Relaxed structures from a DFT study of O on Se's site in free-standing monolayer GaSe

They can include metastable forms and reference structures, such as a clean host or a free molecule. Learned potentials proposed many of the starting structures, and made any amorphous part.

A slab (Ga72OSe71, charge +2), relaxed in r2SCAN+rVV10:
144
Lattice="22.5035 0 0 -11.2517 19.4886 0 0 0 21" pbc="T T F"
Se 0.058 2.198 7.936
Se 3.814 2.171 8.083
Se 18.798 2.19 8.106
Se -1.847 5.434 8.116
Se 1.913 5.465 8.081
Se -9.344 18.42 8.118
Se 5.607 18.395 8.117
Se 9.42 18.432 8.106
Se 7.532 2.173 8.177
Se 11.263 2.171 8.192
Se 14.988 2.161 8.155
Se 5.659 5.432 8.16
Se 9.399 5.425 8.195
Se 13.138 5.427 8.207
Se 16.886 5.445 8.165
Se -3.74 8.667 8.196
Se 0.013 8.69 8.155
Se 3.773 8.683 8.175
Se 7.523 8.674 8.196
Se 11.27 8.672 8.216
Se 15.013 8.671 8.22
Se -5.621 11.913 8.219
Se -1.872 11.917 8.196
Se 1.882 11.921 8.187
Se 5.637 11.916 8.19
Se 9.394 11.912 8.206
Se 13.141 11.914 8.221
Se 7.49 15.147 8.155
Se 11.284 15.15 8.165
Se -7.491 15.164 8.198
Se -3.743 15.157 8.198
Se 0 15.158 8.194
Se 3.746 15.156 8.178
Se -5.594 18.403 8.157
Se -1.862 18.406 8.188
Se 1.871 18.403 8.179
Ga 18.755 0.001 9.158
Ga 0.065 0.104 9.196
Ga 16.903 3.245 9.185
Ga -1.752 3.252 9.194
Ga 1.923 3.275 9.169
Ga 9.387 16.263 9.185
Ga 3.792 0.027 9.282
Ga 7.516 0.008 9.339
Ga 5.647 3.263 9.309
Ga 13.118 3.261 9.346
Ga -3.706 6.495 9.315
Ga 0.044 6.518 9.28
Ga 3.774 6.507 9.307
Ga 7.517 6.505 9.35
Ga -1.853 9.753 9.348
Ga 1.89 9.752 9.337
Ga 3.753 12.989 9.35
Ga 7.508 12.978 9.345
Ga 1.868 16.236 9.348
Ga 5.614 16.236 9.309
Ga -9.355 16.279 9.317
Ga 3.741 19.481 9.31
Ga 11.25 0.004 9.351
Ga 9.385 3.261 9.355
Ga 11.254 6.507 9.372
Ga 15.006 6.509 9.36
Ga -5.607 9.75 9.377
Ga 5.641 9.745 9.354
Ga 9.387 9.741 9.371
Ga 13.137 9.75 9.386
Ga -7.487 13.006 9.377
Ga -3.738 12.999 9.371
Ga 0.005 12.993 9.359
Ga 11.265 12.989 9.361
Ga -1.872 16.244 9.359
Ga -5.607 16.255 9.35
Ga 0.138 0.415 11.618
Ga -1.446 3.159 11.615
Ga 1.828 3.221 11.605
Ga 16.585 3.395 11.598
Ga 9.357 15.911 11.597
Ga 7.389 19.422 11.575
Ga 3.776 0.039 11.719
Ga 5.605 3.264 11.744
Ga -3.673 6.427 11.743
Ga 0.046 6.498 11.717
Ga 3.754 6.469 11.743
Ga 5.607 16.23 11.744
Ga -9.398 16.342 11.745
Ga 3.734 19.477 11.744
Ga 7.5 0.012 11.773
Ga 11.244 0.001 11.783
Ga 9.362 3.26 11.788
Ga 13.082 3.269 11.785
Ga 7.506 6.499 11.783
Ga 11.245 6.506 11.806
Ga 14.989 6.513 11.801
Ga -5.595 9.732 11.809
Ga -1.854 9.732 11.781
Ga 1.885 9.736 11.77
Ga 5.629 9.725 11.787
Ga 9.383 9.734 11.805
Ga 13.135 9.748 11.82
Ga 7.497 12.942 11.784
Ga -7.496 13.025 11.81
Ga -3.742 12.997 11.803
Ga 0.001 12.986 11.792
Ga 3.748 12.984 11.782
Ga 11.259 12.973 11.801
Ga -1.88 16.244 11.793
Ga 1.867 16.235 11.781
Ga -5.625 16.265 11.783
O 0.193 2.277 12.093
Se 3.672 2.191 12.863
Se 7.472 2.177 12.929
Se 15.037 2.155 12.933
Se -1.776 5.264 12.86
Se 1.858 5.333 12.862
Se 16.94 5.347 12.935
Se 5.622 5.411 12.925
Se -3.71 8.585 12.933
Se 0.015 8.627 12.928
Se 3.746 8.63 12.928
Se 1.883 11.9 12.947
Se -7.547 15.231 12.935
Se 3.765 15.168 12.939
Se 7.509 15.191 12.933
Se 11.224 15.245 12.936
Se -5.648 18.436 12.931
Se -1.879 18.417 12.949
Se 1.892 18.412 12.939
Se 5.658 18.423 12.916
Se -9.455 18.566 12.862
Se 11.25 2.165 12.957
Se 9.377 5.417 12.962
Se 13.138 5.412 12.968
Se 7.505 8.66 12.96
Se 11.261 8.667 12.979
Se 15.027 8.654 12.981
Se -5.621 11.912 12.965
Se -1.87 11.893 12.957
Se 5.625 11.907 12.956
Se 9.38 11.92 12.968
Se 13.132 11.935 12.981
Se -3.762 15.17 12.957
Se 0.003 15.159 12.953
Se 19.473 1.804 13.059
Se 9.424 19.21 13.064

A slab (Ga72OSe71, charge +2), relaxed in r2SCAN+rVV10:
144
Lattice="22.5035 0 0 -11.2517 19.4886 0 0 0 21" pbc="T T F"
Se 0.001 2.166 7.971
Se 3.757 2.174 8.172
Se 18.747 2.154 8.17
Se -1.871 5.415 8.204
Se 1.885 5.416 8.169
Se 5.635 5.418 8.211
Se 0.002 8.68 8.236
Se 11.252 8.661 8.248
Se -5.626 11.909 8.233
Se -1.879 11.923 8.232
Se -3.74 15.148 8.233
Se 0.003 15.16 8.227
Se 3.746 15.16 8.23
Se -9.374 18.409 8.208
Se -5.608 18.399 8.24
Se -1.866 18.401 8.249
Se 1.874 18.4 8.231
Se 5.611 18.396 8.182
Se 9.364 18.404 8.165
Se 7.498 2.176 8.255
Se 11.249 2.168 8.276
Se 15.003 2.16 8.262
Se 9.375 5.42 8.25
Se 13.119 5.42 8.273
Se 16.87 5.415 8.265
Se -3.757 8.67 8.265
Se 3.757 8.653 8.258
Se 7.507 8.656 8.254
Se 14.996 8.67 8.251
Se 1.875 11.921 8.252
Se 5.628 11.907 8.279
Se 9.378 11.9 8.274
Se 13.13 11.9 8.252
Se -7.498 15.148 8.269
Se 11.248 15.15 8.264
Se 7.498 15.162 8.257
Ga 3.757 0.021 9.336
Ga -0.022 0.076 9.252
Ga -1.818 3.195 9.251
Ga 1.814 3.214 9.256
Ga 0.021 6.492 9.335
Ga 7.484 19.476 9.336
Ga 7.515 0.005 9.386
Ga 13.131 3.249 9.41
Ga 16.906 3.227 9.371
Ga 5.6 3.262 9.376
Ga 9.368 3.263 9.412
Ga -3.734 6.488 9.37
Ga 3.749 6.464 9.375
Ga 7.492 6.489 9.41
Ga 11.236 6.506 9.422
Ga 14.993 6.512 9.407
Ga 5.634 9.73 9.411
Ga 9.38 9.726 9.422
Ga 13.118 9.738 9.422
Ga -1.872 9.766 9.385
Ga 1.883 9.752 9.386
Ga 16.864 9.758 9.411
Ga -3.756 12.989 9.403
Ga -0.008 13.006 9.399
Ga 3.746 13.01 9.402
Ga 7.506 13 9.41
Ga 11.261 12.978 9.407
Ga 15.007 12.971 9.411
Ga -5.604 16.232 9.385
Ga -1.867 16.229 9.399
Ga 1.872 16.238 9.399
Ga -9.379 16.258 9.371
Ga 5.609 16.258 9.386
Ga 9.371 16.275 9.373
Ga 0.011 19.477 9.402
Ga 3.758 19.462 9.386
Ga -0.02 0.278 11.691
Ga -1.642 3.094 11.689
Ga 1.636 3.112 11.691
Ga 3.744 0.028 11.774
Ga 7.504 0.009 11.824
Ga 13.148 3.248 11.849
Ga 16.966 3.226 11.81
Ga 5.541 3.26 11.809
Ga 9.351 3.261 11.848
Ga -3.703 6.437 11.811
Ga 3.717 6.414 11.809
Ga 0.021 6.478 11.772
Ga 7.48 6.482 11.843
Ga 15.004 6.506 11.844
Ga 1.881 9.74 11.824
Ga 5.625 9.716 11.848
Ga 16.873 9.745 11.845
Ga -1.87 9.755 11.823
Ga -3.757 12.988 11.835
Ga -0.008 13.002 11.832
Ga 3.748 13.01 11.838
Ga 7.513 13.015 11.848
Ga 11.261 12.991 11.844
Ga 15.001 12.986 11.845
Ga -5.613 16.24 11.823
Ga -1.87 16.231 11.833
Ga 1.876 16.24 11.832
Ga -9.408 16.31 11.812
Ga 5.619 16.267 11.82
Ga 9.4 16.328 11.811
Ga 0.012 19.479 11.838
Ga 3.77 19.467 11.82
Ga 7.499 19.484 11.766
Ga 11.236 6.503 11.855
Ga 9.377 9.728 11.855
Ga 13.12 9.739 11.854
O -0.004 2.165 12.194
Se 3.598 2.175 12.906
Se 18.908 2.155 12.901
Se -1.795 5.279 12.87
Se 1.807 5.278 12.908
Se 16.906 5.394 12.945
Se -3.726 8.62 12.947
Se 0.001 8.634 12.939
Se -7.525 15.199 12.944
Se 11.248 15.192 12.948
Se -5.648 18.422 12.936
Se -9.453 18.542 12.869
Se 9.445 18.543 12.908
Se 7.44 2.174 12.961
Se 11.25 2.165 12.974
Se 15.063 2.158 12.95
Se 5.596 5.396 13.003
Se 9.361 5.415 13.014
Se 13.132 5.414 12.99
Se 3.726 8.604 12.957
Se 7.495 8.647 13.01
Se 11.252 8.661 13.029
Se 15.008 8.661 13.011
Se -5.622 11.911 13.015
Se -1.877 11.907 12.993
Se 1.873 11.906 12.974
Se 5.625 11.91 12.971
Se 9.38 11.914 12.99
Se 13.129 11.914 13.01
Se -3.752 15.157 12.992
Se 0.003 15.16 13.004
Se 3.76 15.171 12.994
Se 7.525 15.214 12.956
Se -1.879 18.407 12.977
Se 1.89 18.407 12.993
Se 5.655 18.422 12.989

A slab (Ga72OSe71, charge +2, net moment 2 μB), relaxed in r2SCAN+rVV10:
144
Lattice="22.5035 0 0 -11.2517 19.4886 0 0 0 21" pbc="T T F"
Se 0.014 2.173 7.971
Se 3.762 2.169 8.185
Se 15.019 2.176 8.225
Se 18.757 2.173 8.16
Se -1.858 5.42 8.187
Se 1.893 5.429 8.162
Se 5.639 5.433 8.24
Se 13.139 5.424 8.248
Se 16.88 5.416 8.234
Se 0.025 8.684 8.22
Se 3.767 8.666 8.223
Se 7.516 8.671 8.246
Se 11.265 8.67 8.247
Se 1.891 11.92 8.223
Se 13.14 11.914 8.245
Se -7.491 15.166 8.223
Se -3.736 15.166 8.225
Se 0.014 15.166 8.221
Se 3.752 15.16 8.246
Se 11.276 15.158 8.245
Se -9.355 18.407 8.16
Se -5.605 18.397 8.207
Se 1.887 18.411 8.224
Se 5.62 18.414 8.214
Se 9.388 18.419 8.195
Se 7.511 2.174 8.298
Se 11.276 2.176 8.28
Se 9.395 5.434 8.278
Se -3.741 8.665 8.297
Se 15.002 8.668 8.266
Se -5.623 11.925 8.273
Se -1.859 11.931 8.259
Se 5.636 11.906 8.267
Se 9.396 11.906 8.27
Se 7.516 15.164 8.299
Se -1.854 18.405 8.251
Ga 18.757 0.021 9.333
Ga 0.033 0.082 9.252
Ga -1.806 3.206 9.252
Ga 1.82 3.231 9.252
Ga 0.025 6.499 9.334
Ga -7.491 19.486 9.335
Ga 15.005 0.015 9.385
Ga 16.91 3.24 9.375
Ga 5.595 3.266 9.371
Ga 9.401 3.266 9.407
Ga 13.168 3.264 9.41
Ga -3.728 6.46 9.37
Ga 3.738 6.499 9.375
Ga 7.505 6.516 9.409
Ga 11.282 6.517 9.421
Ga 15.014 6.495 9.408
Ga 5.632 9.73 9.411
Ga 9.391 9.734 9.421
Ga -5.633 9.757 9.406
Ga -1.838 9.76 9.38
Ga 1.904 9.759 9.385
Ga 13.125 9.758 9.421
Ga -7.508 13.019 9.41
Ga -3.739 13.018 9.399
Ga 0.033 13.014 9.396
Ga 3.752 12.995 9.4
Ga 7.515 12.978 9.407
Ga 11.275 12.996 9.408
Ga -5.615 16.24 9.385
Ga -1.859 16.23 9.396
Ga -9.353 16.275 9.375
Ga 1.874 16.253 9.396
Ga 5.613 16.265 9.381
Ga 9.417 16.276 9.369
Ga -3.745 19.465 9.382
Ga 0.026 19.482 9.4
Ga 0.032 0.288 11.689
Ga -1.628 3.104 11.689
Ga 1.643 3.129 11.689
Ga 3.747 0.005 11.768
Ga 15.017 0.018 11.818
Ga 18.77 0.028 11.768
Ga 16.97 3.238 11.808
Ga 5.535 3.265 11.812
Ga 13.185 3.262 11.845
Ga -3.697 6.408 11.81
Ga 3.707 6.449 11.809
Ga 0.025 6.485 11.768
Ga 7.494 6.51 11.844
Ga 15.025 6.489 11.842
Ga -5.624 9.745 11.848
Ga -1.836 9.749 11.823
Ga 1.901 9.747 11.818
Ga 5.622 9.716 11.845
Ga -7.515 13.035 11.844
Ga -3.74 13.018 11.835
Ga 0.032 13.01 11.83
Ga 3.753 12.994 11.834
Ga 7.522 12.992 11.848
Ga 11.275 13.009 11.843
Ga -5.624 16.249 11.818
Ga -1.862 16.232 11.83
Ga -9.381 16.328 11.808
Ga 1.877 16.255 11.829
Ga 5.622 16.272 11.822
Ga 9.447 16.33 11.812
Ga -3.756 19.469 11.822
Ga 0.026 19.483 11.835
Ga 9.385 3.265 11.85
Ga 11.282 6.514 11.854
Ga 9.389 9.736 11.854
Ga 13.128 9.76 11.854
O 0.014 2.173 12.192
Se 3.604 2.17 12.887
Se 7.453 2.172 12.914
Se 18.919 2.174 12.912
Se -1.781 5.283 12.884
Se 1.813 5.289 12.911
Se -3.71 8.616 12.912
Se 0.024 8.637 12.949
Se 7.543 15.215 12.911
Se -9.438 18.546 12.913
Se 9.467 18.554 12.876
Se 11.277 2.171 12.967
Se 15.079 2.173 12.985
Se 5.601 5.411 12.972
Se 9.382 5.428 12.985
Se 13.154 5.418 13.014
Se 16.918 5.394 12.976
Se 3.734 8.617 12.988
Se 7.504 8.663 13.017
Se 11.266 8.671 13.029
Se 15.014 8.66 12.995
Se -5.619 11.927 12.972
Se -1.857 11.916 12.961
Se 1.888 11.905 12.997
Se 5.632 11.908 12.98
Se 9.397 11.92 12.992
Se 13.139 11.929 13.016
Se -7.517 15.219 12.987
Se -3.749 15.176 12.995
Se 0.014 15.166 13.004
Se 3.764 15.17 12.974
Se 11.276 15.201 12.966
Se -5.646 18.421 12.963
Se -1.868 18.41 12.971
Se 1.902 18.417 12.997
Se 5.661 18.438 12.956

A slab (Ga72OSe71), relaxed in r2SCAN+rVV10:
144
Lattice="22.5035 0 0 -11.2517 19.4886 0 0 0 21" pbc="T T F"
Se 0.001 2.165 7.985
Se 3.759 2.163 8.176
Se 7.501 2.168 8.245
Se 15.004 2.168 8.245
Se 18.746 2.163 8.176
Se -1.876 5.423 8.175
Se 1.878 5.423 8.176
Se 5.632 5.417 8.228
Se 16.873 5.417 8.229
Se -3.752 8.66 8.246
Se 0.001 8.68 8.203
Se 3.753 8.66 8.245
Se -1.877 11.914 8.244
Se 1.878 11.914 8.244
Se -7.503 15.157 8.247
Se -3.748 15.155 8.244
Se 0.001 15.158 8.25
Se 3.749 15.155 8.243
Se 7.505 15.157 8.246
Se 11.253 15.152 8.23
Se -9.37 18.401 8.178
Se -5.61 18.398 8.204
Se -1.87 18.406 8.244
Se 1.871 18.406 8.243
Se 5.611 18.398 8.202
Se 9.371 18.4 8.176
Se 11.253 2.169 8.26
Se 9.379 5.415 8.262
Se 13.127 5.415 8.262
Se 7.504 8.663 8.262
Se 11.253 8.662 8.271
Se 15.002 8.663 8.263
Se -5.628 11.908 8.261
Se 5.63 11.908 8.26
Se 9.378 11.908 8.263
Se 13.128 11.908 8.263
Ga 0 0.065 9.257
Ga -1.817 3.217 9.255
Ga 1.821 3.217 9.257
Ga 0 6.505 9.339
Ga -7.494 19.485 9.34
Ga 7.495 19.485 9.338
Ga 11.252 -0.001 9.41
Ga 5.606 3.247 9.377
Ga 9.372 3.247 9.417
Ga 13.133 3.247 9.416
Ga 16.9 3.247 9.376
Ga -3.737 6.479 9.378
Ga 3.74 6.48 9.377
Ga 7.496 6.493 9.413
Ga 11.253 6.495 9.426
Ga 15.009 6.493 9.413
Ga -5.621 9.741 9.418
Ga -1.868 9.744 9.392
Ga 1.87 9.744 9.392
Ga 5.622 9.741 9.417
Ga 9.376 9.746 9.427
Ga 13.129 9.745 9.427
Ga -7.501 12.998 9.418
Ga -3.749 12.994 9.411
Ga 0.001 12.992 9.406
Ga 3.75 12.994 9.41
Ga 7.503 12.998 9.417
Ga 11.252 12.999 9.414
Ga -5.623 16.248 9.393
Ga -1.876 16.242 9.406
Ga 1.877 16.242 9.406
Ga 5.624 16.247 9.391
Ga -9.385 16.26 9.379
Ga 9.387 16.26 9.378
Ga -3.754 19.484 9.392
Ga 3.755 19.484 9.391
Ga 0 0.274 11.693
Ga -1.637 3.112 11.691
Ga 1.637 3.111 11.692
Ga 3.744 0.006 11.77
Ga 7.485 -0.001 11.823
Ga 11.252 0.001 11.841
Ga 15.019 -0.001 11.822
Ga 18.762 0.004 11.768
Ga 5.545 3.246 11.809
Ga 9.355 3.245 11.848
Ga 13.15 3.245 11.848
Ga 16.959 3.245 11.808
Ga -3.706 6.428 11.809
Ga 3.708 6.427 11.809
Ga 0.001 6.487 11.769
Ga 7.485 6.487 11.845
Ga 15.021 6.486 11.845
Ga -5.611 9.728 11.85
Ga -1.865 9.732 11.824
Ga 1.867 9.731 11.824
Ga 5.612 9.727 11.849
Ga -7.508 13.014 11.85
Ga -3.75 12.993 11.842
Ga 0.001 12.988 11.838
Ga 3.751 12.993 11.841
Ga 7.509 13.013 11.849
Ga 11.252 13.013 11.846
Ga -1.879 16.244 11.838
Ga 1.881 16.244 11.838
Ga -9.414 16.313 11.81
Ga -5.632 16.256 11.824
Ga 5.634 16.256 11.823
Ga 9.415 16.312 11.809
Ga 11.253 6.492 11.858
Ga 9.373 9.747 11.858
Ga 13.132 9.747 11.859
O 0 2.166 12.196
Se 3.599 2.166 12.901
Se 18.907 2.164 12.899
Se -1.796 5.281 12.901
Se 1.799 5.283 12.901
Se -9.451 18.54 12.901
Se 9.452 18.538 12.901
Se 7.44 2.167 12.974
Se 11.252 2.166 12.999
Se 15.064 2.167 12.973
Se 5.594 5.395 12.987
Se 9.365 5.409 13.009
Se 13.141 5.409 13.009
Se 16.912 5.394 12.987
Se -3.719 8.608 12.974
Se 0.001 8.629 12.976
Se 3.721 8.608 12.974
Se 7.492 8.653 13.009
Se 11.252 8.662 13.015
Se 15.013 8.653 13.01
Se -5.626 11.91 13.001
Se -1.875 11.897 12.994
Se 1.876 11.897 12.993
Se 5.627 11.91 13
Se 9.379 11.923 13.01
Se 13.125 11.923 13.01
Se -7.532 15.211 12.975
Se -3.762 15.165 12.994
Se 0.001 15.158 12.995
Se 3.763 15.165 12.992
Se 7.533 15.211 12.974
Se 11.252 15.196 12.988
Se -5.654 18.423 12.976
Se -1.886 18.414 12.993
Se 1.888 18.414 12.992
Se 5.655 18.424 12.975

A slab (Ga72OSe71, charge +1, net moment 1 μB), relaxed in r2SCAN+rVV10:
144
Lattice="22.5035 0 0 -11.2517 19.4886 0 0 0 21" pbc="T T F"
Se 0.001 2.166 7.979
Se 3.758 2.171 8.177
Se 7.501 2.174 8.245
Se 18.747 2.157 8.178
Se -1.872 5.419 8.193
Se 1.882 5.42 8.171
Se 5.634 5.418 8.221
Se 0.003 8.68 8.213
Se 3.756 8.656 8.249
Se -5.627 11.908 8.242
Se -1.877 11.918 8.23
Se 1.877 11.916 8.241
Se 11.248 15.15 8.244
Se -3.742 15.151 8.235
Se 0.003 15.159 8.233
Se 3.748 15.157 8.234
Se 7.502 15.159 8.246
Se -9.374 18.406 8.197
Se -5.608 18.4 8.225
Se -1.866 18.405 8.238
Se 1.872 18.404 8.231
Se 5.611 18.396 8.192
Se 9.366 18.401 8.168
Se 11.251 2.17 8.257
Se 15.001 2.164 8.254
Se 9.377 5.417 8.254
Se 13.121 5.416 8.267
Se 16.87 5.416 8.257
Se -3.754 8.665 8.255
Se 7.505 8.659 8.26
Se 11.251 8.661 8.26
Se 14.997 8.666 8.258
Se 5.63 11.907 8.266
Se 9.377 11.904 8.264
Se 13.126 11.903 8.255
Se -7.502 15.152 8.26
Ga 3.756 0.011 9.335
Ga -0.016 0.071 9.255
Ga -1.817 3.206 9.254
Ga 1.816 3.219 9.258
Ga 0.014 6.502 9.337
Ga 7.49 19.476 9.338
Ga 7.513 0.004 9.385
Ga 13.127 3.246 9.413
Ga 16.9 3.233 9.375
Ga 5.607 3.256 9.377
Ga 9.373 3.254 9.413
Ga -3.733 6.485 9.374
Ga 3.744 6.473 9.377
Ga 7.496 6.491 9.412
Ga 11.242 6.5 9.424
Ga 14.995 6.503 9.411
Ga -5.631 9.75 9.412
Ga 1.877 9.748 9.386
Ga 5.627 9.736 9.413
Ga 9.377 9.738 9.424
Ga 13.121 9.743 9.424
Ga -1.866 9.756 9.385
Ga -3.75 12.989 9.401
Ga -0.002 12.998 9.397
Ga 3.748 13 9.402
Ga 7.505 12.999 9.412
Ga 11.254 12.987 9.411
Ga 15.003 12.98 9.411
Ga -5.612 16.238 9.383
Ga -1.868 16.239 9.396
Ga 1.875 16.242 9.397
Ga -9.387 16.256 9.373
Ga 5.619 16.25 9.386
Ga 9.376 16.266 9.376
Ga 0.007 19.486 9.402
Ga 3.754 19.471 9.386
Ga -0.014 0.278 11.691
Ga -1.64 3.104 11.691
Ga 1.635 3.115 11.693
Ga 3.744 0.019 11.771
Ga 7.502 0.007 11.819
Ga 11.259 -0.002 11.834
Ga 13.143 3.244 11.847
Ga 16.959 3.232 11.812
Ga 5.547 3.254 11.809
Ga 9.357 3.252 11.845
Ga -3.703 6.435 11.811
Ga 3.713 6.422 11.81
Ga 0.014 6.486 11.77
Ga 7.484 6.484 11.845
Ga 15.006 6.496 11.846
Ga -5.621 9.737 11.844
Ga -1.863 9.745 11.818
Ga 1.874 9.736 11.82
Ga 5.617 9.723 11.847
Ga -3.751 12.988 11.832
Ga -0.002 12.994 11.83
Ga 3.749 13 11.835
Ga 7.511 13.014 11.847
Ga 11.254 13 11.844
Ga 14.997 12.995 11.844
Ga -5.62 16.245 11.819
Ga -1.871 16.24 11.829
Ga 1.879 16.244 11.83
Ga -9.415 16.309 11.81
Ga 5.628 16.259 11.819
Ga 9.405 16.319 11.81
Ga 3.766 19.475 11.819
Ga 7.505 19.485 11.768
Ga 11.242 6.496 11.857
Ga 9.374 9.74 11.857
Ga 13.124 9.744 11.856
O -0.002 2.166 12.196
Se 3.599 2.172 12.9
Se 18.907 2.158 12.897
Se -1.794 5.282 12.883
Se 1.803 5.281 12.907
Se -7.528 15.203 12.95
Se -5.648 18.422 12.944
Se -9.453 18.54 12.878
Se 9.449 18.54 12.907
Se 7.442 2.17 12.968
Se 11.25 2.164 12.992
Se 15.06 2.16 12.96
Se 5.595 5.396 12.995
Se 9.363 5.41 13.013
Se 13.134 5.41 13.001
Se 16.908 5.395 12.96
Se -3.722 8.617 12.956
Se 0.002 8.633 12.958
Se 3.723 8.607 12.966
Se 7.492 8.651 13.008
Se 11.251 8.661 13.021
Se 15.01 8.658 13.008
Se -5.623 11.911 13.004
Se -1.875 11.903 12.99
Se 1.875 11.901 12.981
Se 5.625 11.91 12.984
Se 9.378 11.92 13.003
Se 13.126 11.919 13.01
Se -3.754 15.16 12.984
Se 0.002 15.159 12.993
Se 3.761 15.167 12.988
Se 7.528 15.212 12.967
Se 11.248 15.193 12.969
Se -1.88 18.41 12.983
Se 1.887 18.41 12.991
Se 5.654 18.421 12.979

A slab (Ga72OSe71), relaxed in HSE06:
144
Lattice="22.6561 0 0 -11.328 19.6207 0 0 0 21" pbc="T T F"
Se 0 2.179 7.973
Se 3.785 2.176 8.17
Se 7.553 2.182 8.243
Se 15.104 2.182 8.244
Se 18.871 2.177 8.171
Se -1.89 5.459 8.169
Se 1.89 5.459 8.167
Se 5.67 5.453 8.225
Se 16.987 5.453 8.228
Se -3.778 8.72 8.245
Se -0.001 8.739 8.201
Se 3.778 8.72 8.241
Se -1.89 11.996 8.246
Se 1.889 11.996 8.244
Se -7.554 15.259 8.248
Se -3.773 15.257 8.248
Se 3.773 15.258 8.245
Se 7.554 15.26 8.245
Se 11.328 15.254 8.231
Se -9.433 18.524 8.173
Se -5.648 18.521 8.205
Se -1.883 18.53 8.246
Se 1.883 18.53 8.245
Se 5.648 18.522 8.203
Se 9.433 18.524 8.171
Se 11.329 2.183 8.26
Se 9.442 5.451 8.261
Se 13.215 5.451 8.262
Se 7.555 8.722 8.261
Se 11.329 8.721 8.271
Se 15.103 8.722 8.264
Se -5.667 11.989 8.264
Se 5.667 11.99 8.26
Se 9.441 11.989 8.263
Se 13.216 11.989 8.265
Se 0 15.261 8.253
Ga -0.001 0.065 9.241
Ga -1.831 3.237 9.24
Ga 1.832 3.238 9.238
Ga 0 6.547 9.326
Ga -7.547 19.618 9.33
Ga 7.547 19.618 9.329
Ga 11.328 -0.001 9.405
Ga 5.643 3.268 9.366
Ga 9.435 3.268 9.409
Ga 13.222 3.268 9.41
Ga 17.013 3.268 9.368
Ga -3.763 6.523 9.368
Ga 3.764 6.524 9.364
Ga 7.547 6.537 9.403
Ga 11.328 6.539 9.419
Ga 15.11 6.537 9.406
Ga -5.66 9.807 9.412
Ga -1.882 9.809 9.385
Ga 1.882 9.809 9.382
Ga 5.66 9.807 9.408
Ga 9.439 9.812 9.42
Ga 13.218 9.811 9.422
Ga -7.553 13.086 9.414
Ga -3.775 13.081 9.407
Ga 0 13.079 9.402
Ga 3.775 13.082 9.404
Ga 7.553 13.087 9.411
Ga 11.328 13.087 9.408
Ga -9.449 16.37 9.371
Ga -5.662 16.356 9.388
Ga -1.889 16.351 9.403
Ga 1.889 16.351 9.402
Ga 5.662 16.357 9.385
Ga 9.449 16.37 9.37
Ga -3.78 19.616 9.386
Ga 3.78 19.616 9.385
Ga -0.001 0.28 11.701
Ga -1.643 3.129 11.699
Ga 1.646 3.13 11.697
Ga 3.765 0.007 11.785
Ga 7.535 0 11.842
Ga 15.121 0 11.841
Ga 18.891 0.006 11.784
Ga 5.583 3.266 11.822
Ga 17.074 3.265 11.824
Ga -3.731 6.472 11.824
Ga 0 6.528 11.78
Ga 3.732 6.472 11.82
Ga -1.879 9.796 11.841
Ga 1.879 9.796 11.839
Ga -9.477 16.424 11.828
Ga -5.672 16.366 11.845
Ga 5.672 16.366 11.842
Ga 9.477 16.424 11.826
Ga 11.328 0 11.861
Ga 9.418 3.266 11.866
Ga 13.239 3.266 11.866
Ga 7.535 6.53 11.86
Ga 11.328 6.535 11.876
Ga 15.122 6.53 11.863
Ga -5.649 9.793 11.869
Ga 5.65 9.794 11.864
Ga 9.436 9.813 11.876
Ga 13.22 9.813 11.878
Ga -7.56 13.102 11.87
Ga -3.776 13.081 11.863
Ga 0 13.075 11.859
Ga 3.776 13.081 11.86
Ga 7.56 13.102 11.867
Ga 11.328 13.101 11.865
Ga -1.893 16.353 11.86
Ga 1.893 16.354 11.859
O 0 2.18 12.184
Se 3.621 2.181 12.906
Se 19.038 2.18 12.906
Se -1.808 5.314 12.905
Se 1.811 5.316 12.902
Se -9.518 18.667 12.908
Se 9.518 18.666 12.908
Se 7.49 2.182 12.984
Se 11.328 2.181 13.01
Se 15.166 2.181 12.985
Se 5.629 5.43 12.992
Se 9.427 5.446 13.018
Se 13.229 5.445 13.02
Se 17.028 5.43 12.995
Se -3.745 8.665 12.986
Se 0.001 8.684 12.982
Se 3.746 8.666 12.982
Se 7.541 8.711 13.018
Se 11.328 8.72 13.027
Se 15.115 8.711 13.021
Se -5.664 11.989 13.014
Se -1.888 11.975 13.006
Se 1.889 11.975 13.004
Se 5.665 11.99 13.01
Se 9.442 12.004 13.021
Se 13.213 12.004 13.023
Se -7.584 15.314 12.989
Se -3.788 15.268 13.008
Se 0.001 15.261 13.009
Se 3.789 15.268 13.005
Se 7.584 15.314 12.986
Se 11.327 15.301 12.998
Se -5.695 18.549 12.986
Se -1.9 18.539 13.006
Se 1.901 18.539 13.005
Se 5.695 18.549 12.985
